Relaxed structures from a DFT study of MeNH2 adsorbed on bare monoclinic ZrO2(-111)

They can include metastable forms and reference structures, such as a clean host or a free molecule. Learned potentials proposed many of the starting structures, and made any amorphous part.

A slab (CH5NO72Zr36), relaxed in r2SCAN+rVV10 with the first 36 atoms held:
115
Lattice="11.9703 0 0 -4.9808 11.1149 0 0 0 26" pbc="T T F"
O 8.003 3.232 5
O 2.352 6.937 5
O -3.298 10.642 5
O 10.682 0.442 5.446
O 5.032 4.147 5.446
O -0.619 7.852 5.446
O 4.436 0.532 5.537
O -1.214 4.237 5.537
O 5.106 7.942 5.537
O 8.232 0.659 5.926
Zr 9.528 2.347 5.899
O 2.582 4.364 5.926
Zr 3.877 6.052 5.899
O -3.069 8.069 5.926
Zr -1.773 9.757 5.899
O 1.8 2.027 6.142
O 8.12 5.732 6.142
O 2.47 9.437 6.142
Zr 3.832 2.599 6.155
Zr -1.819 6.304 6.155
Zr 4.501 10.009 6.155
Zr 6.307 0.128 6.431
Zr 0.589 0.353 6.428
Zr 0.657 3.833 6.431
Zr 6.909 4.058 6.428
Zr 6.976 7.538 6.431
Zr 1.258 7.763 6.428
O 5.876 2.143 6.948
O 0.226 5.848 6.948
O 6.546 9.553 6.948
O -0.562 2.257 7.149
O 5.758 5.962 7.149
O 0.108 9.667 7.149
O 8.593 3.098 7.498
O 2.943 6.803 7.498
O -2.708 10.508 7.498
O 3.772 2.965 8.139
O -1.875 6.66 8.14
O 4.45 10.373 8.136
O 6.691 0.214 8.51
O 1.049 3.92 8.513
O 7.365 7.626 8.51
O 0.244 0.305 8.74
O 6.563 4.013 8.736
O 0.908 7.71 8.739
Zr -0.103 5.769 9.049
Zr 6.213 9.478 9.049
Zr 5.528 2.079 9.063
O 4.246 0.468 9.194
O -1.399 4.179 9.196
O 4.916 7.888 9.184
Zr -0.272 2.296 9.289
Zr 6.04 5.998 9.287
Zr 0.392 9.704 9.284
Zr 8.62 3.61 9.513
Zr 2.966 7.318 9.512
Zr -2.683 11.02 9.519
O 9.748 1.722 9.611
O 4.094 5.436 9.621
O -1.563 9.131 9.609
Zr 8.45 0.127 9.746
Zr 2.822 3.821 9.783
Zr -2.85 7.537 9.756
O 1.778 1.894 10.084
O 8.094 5.599 10.075
O 2.445 9.309 10.06
O 7.307 1.979 10.279
O 1.649 5.679 10.301
O -4.007 9.387 10.3
O 4.553 2.924 10.672
O -1.091 6.639 10.674
O 5.231 10.34 10.674
O -0.244 2.823 11.312
O 6.078 6.562 11.301
O 0.416 10.218 11.306
O 3.244 7.376 11.646
O 8.923 3.649 11.652
O -2.401 11.053 11.658
O 8.112 0.056 11.849
O 2.482 3.764 11.903
O -3.192 7.465 11.863
Zr 7.677 2.07 12.347
Zr 1.435 1.846 12.381
Zr 7.747 5.546 12.355
Zr 2.017 5.794 12.373
Zr 2.096 9.264 12.369
Zr -3.622 9.479 12.377
O 6.54 3.878 12.525
O 0.214 0.174 12.646
Zr 4.503 3.303 12.747
Zr -1.154 7.009 12.654
O 0.877 7.593 12.654
Zr 5.176 10.72 12.651
O 5.762 1.538 12.88
Zr -1.189 3.558 12.906
O 0.097 5.254 12.914
Zr 5.11 7.275 12.89
O 6.436 8.95 12.936
Zr -0.523 10.967 12.901
O 9.544 1.667 13.274
O 3.852 5.46 13.299
O -1.755 9.076 13.278
O 3.299 1.721 13.389
O -2.363 5.461 13.37
O 3.973 9.174 13.36
O 0.331 2.662 13.812
O 6.591 6.292 13.816
O 1.003 10.084 13.808
H 5.608 4.667 14.844
N 5.187 3.743 14.99
H 7.081 2.866 15.178
H 4.352 3.893 15.549
H 5.749 1.846 15.723
C 6.125 2.867 15.706
H 6.316 3.206 16.726

A slab (CH5NO72Zr36), relaxed in r2SCAN+rVV10 with the first 36 atoms held:
115
Lattice="11.9703 0 0 -4.9808 11.1149 0 0 0 26" pbc="T T F"
O 8.003 3.232 5
O 2.352 6.937 5
O -3.298 10.642 5
O 10.682 0.442 5.446
O 5.032 4.147 5.446
O -0.619 7.852 5.446
O 4.436 0.532 5.537
O -1.214 4.237 5.537
O 5.106 7.942 5.537
O 8.232 0.659 5.926
Zr 9.528 2.347 5.899
O 2.582 4.364 5.926
Zr 3.877 6.052 5.899
O -3.069 8.069 5.926
Zr -1.773 9.757 5.899
O 1.8 2.027 6.142
O 8.12 5.732 6.142
O 2.47 9.437 6.142
Zr 3.832 2.599 6.155
Zr -1.819 6.304 6.155
Zr 4.501 10.009 6.155
Zr 6.307 0.128 6.431
Zr 0.589 0.353 6.428
Zr 0.657 3.833 6.431
Zr 6.909 4.058 6.428
Zr 6.976 7.538 6.431
Zr 1.258 7.763 6.428
O 5.876 2.143 6.948
O 0.226 5.848 6.948
O 6.546 9.553 6.948
O -0.562 2.257 7.149
O 5.758 5.962 7.149
O 0.108 9.667 7.149
O 8.593 3.098 7.498
O 2.943 6.803 7.498
O -2.708 10.508 7.498
O 3.772 2.964 8.139
O -1.875 6.661 8.139
O 4.45 10.373 8.136
O 6.691 0.215 8.51
O 1.049 3.919 8.513
O 7.365 7.626 8.51
O 0.244 0.305 8.74
O 6.563 4.013 8.736
O 0.908 7.71 8.739
Zr -0.104 5.769 9.048
Zr 6.213 9.478 9.049
Zr 5.528 2.078 9.063
O 4.245 0.468 9.191
O -1.4 4.179 9.195
O 4.917 7.887 9.186
Zr -0.273 2.296 9.289
Zr 6.04 5.997 9.288
Zr 0.391 9.704 9.284
Zr 8.619 3.611 9.514
Zr 2.967 7.319 9.512
Zr -2.683 11.02 9.519
O 9.746 1.723 9.611
O 4.094 5.435 9.62
O -1.562 9.13 9.611
Zr 8.449 0.128 9.746
Zr 2.823 3.82 9.783
Zr -2.851 7.536 9.756
O 1.776 1.894 10.084
O 8.093 5.599 10.075
O 2.444 9.309 10.058
O 7.304 1.979 10.283
O 1.649 5.679 10.299
O -4.006 9.387 10.299
O 4.556 2.922 10.676
O -1.093 6.637 10.674
O 5.231 10.341 10.672
O -0.247 2.823 11.312
O 6.076 6.552 11.304
O 0.42 10.229 11.304
O 3.243 7.378 11.645
O 8.917 3.65 11.653
O -2.4 11.052 11.657
O 8.113 0.054 11.849
O 2.477 3.764 11.901
O -3.192 7.465 11.863
Zr 1.433 1.845 12.379
Zr 7.677 2.069 12.35
Zr 7.745 5.546 12.363
Zr 2.016 5.796 12.367
Zr 2.099 9.264 12.367
Zr -3.621 9.479 12.376
O 0.214 0.174 12.647
O 6.54 3.876 12.566
O 0.875 7.593 12.645
Zr -1.154 7.009 12.653
Zr 5.176 10.718 12.65
Zr 4.493 3.312 12.752
O 5.77 1.538 12.914
Zr -1.189 3.559 12.907
O 0.099 5.255 12.916
Zr 5.113 7.273 12.893
O 6.435 8.952 12.928
Zr -0.519 10.968 12.903
O 9.544 1.667 13.272
O 3.857 5.457 13.286
O -1.753 9.077 13.277
O 3.295 1.721 13.383
O -2.361 5.461 13.37
O 3.974 9.173 13.361
O 0.331 2.663 13.812
O 6.599 6.307 13.819
O 1.001 10.073 13.807
N 5.101 3.645 15.018
H 5.629 4.519 14.956
H 5.75 2.918 15.304
H 3.358 4.578 15.692
H 3.425 2.84 15.994
C 4.007 3.76 15.998
H 4.371 3.956 17.009

A slab (CH5NO72Zr36), relaxed in r2SCAN+rVV10 with the first 36 atoms held:
115
Lattice="11.9703 0 0 -4.9808 11.1149 0 0 0 26" pbc="T T F"
O 8.003 3.232 5
O 2.352 6.937 5
O -3.298 10.642 5
O 10.682 0.442 5.446
O 5.032 4.147 5.446
O -0.619 7.852 5.446
O 4.436 0.532 5.537
O -1.214 4.237 5.537
O 5.106 7.942 5.537
O 8.232 0.659 5.926
Zr 9.528 2.347 5.899
O 2.582 4.364 5.926
Zr 3.877 6.052 5.899
O -3.069 8.069 5.926
Zr -1.773 9.757 5.899
O 1.8 2.027 6.142
O 8.12 5.732 6.142
O 2.47 9.437 6.142
Zr 3.832 2.599 6.155
Zr -1.819 6.304 6.155
Zr 4.501 10.009 6.155
Zr 6.307 0.128 6.431
Zr 0.589 0.353 6.428
Zr 0.657 3.833 6.431
Zr 6.909 4.058 6.428
Zr 6.976 7.538 6.431
Zr 1.258 7.763 6.428
O 5.876 2.143 6.948
O 0.226 5.848 6.948
O 6.546 9.553 6.948
O -0.562 2.257 7.149
O 5.758 5.962 7.149
O 0.108 9.667 7.149
O 8.593 3.098 7.498
O 2.943 6.803 7.498
O -2.708 10.508 7.498
O 3.772 2.965 8.139
O -1.875 6.66 8.14
O 4.45 10.373 8.136
O 6.691 0.214 8.51
O 1.049 3.92 8.513
O 7.365 7.626 8.51
O 0.244 0.305 8.74
O 6.563 4.013 8.736
O 0.908 7.71 8.739
Zr -0.103 5.769 9.049
Zr 6.213 9.478 9.049
Zr 5.528 2.079 9.063
O 4.246 0.468 9.194
O -1.399 4.179 9.196
O 4.916 7.888 9.184
Zr -0.272 2.296 9.289
Zr 6.04 5.998 9.287
Zr 0.392 9.704 9.284
Zr 8.62 3.61 9.513
Zr 2.966 7.318 9.512
Zr -2.683 11.02 9.519
O 9.748 1.722 9.611
O 4.094 5.436 9.621
O -1.563 9.13 9.608
Zr 8.449 0.127 9.746
Zr 2.822 3.821 9.784
Zr -2.85 7.537 9.756
O 1.778 1.894 10.084
O 8.094 5.599 10.075
O 2.444 9.309 10.06
O 7.307 1.979 10.279
O 1.649 5.679 10.301
O -4.007 9.387 10.3
O 4.553 2.925 10.672
O -1.092 6.639 10.674
O 5.231 10.34 10.674
O -0.244 2.822 11.312
O 6.078 6.562 11.301
O 0.415 10.217 11.306
O 3.244 7.376 11.646
O 8.923 3.649 11.652
O -2.401 11.053 11.658
O 8.112 0.056 11.849
O 2.482 3.764 11.903
O -3.192 7.464 11.863
Zr 7.677 2.07 12.347
Zr 1.435 1.846 12.381
Zr 7.747 5.546 12.355
Zr 2.017 5.794 12.373
Zr 2.096 9.264 12.369
Zr -3.623 9.479 12.377
O 6.54 3.878 12.526
O 0.214 0.174 12.646
Zr 4.503 3.302 12.747
Zr -1.154 7.009 12.654
O 0.876 7.592 12.655
Zr 5.176 10.72 12.651
O 5.762 1.538 12.881
Zr -1.189 3.558 12.906
O 0.097 5.254 12.914
Zr 5.11 7.275 12.89
O 6.436 8.95 12.935
Zr -0.523 10.967 12.902
O 9.544 1.667 13.274
O 3.852 5.46 13.299
O -1.755 9.076 13.278
O 3.299 1.721 13.389
O -2.363 5.461 13.37
O 3.973 9.174 13.36
O 0.331 2.662 13.812
O 6.591 6.293 13.816
O 1.002 10.083 13.808
H 5.605 4.666 14.847
N 5.186 3.741 14.991
H 7.084 2.874 15.18
H 4.351 3.888 15.551
H 5.756 1.846 15.723
C 6.128 2.869 15.707
H 6.315 3.208 16.729
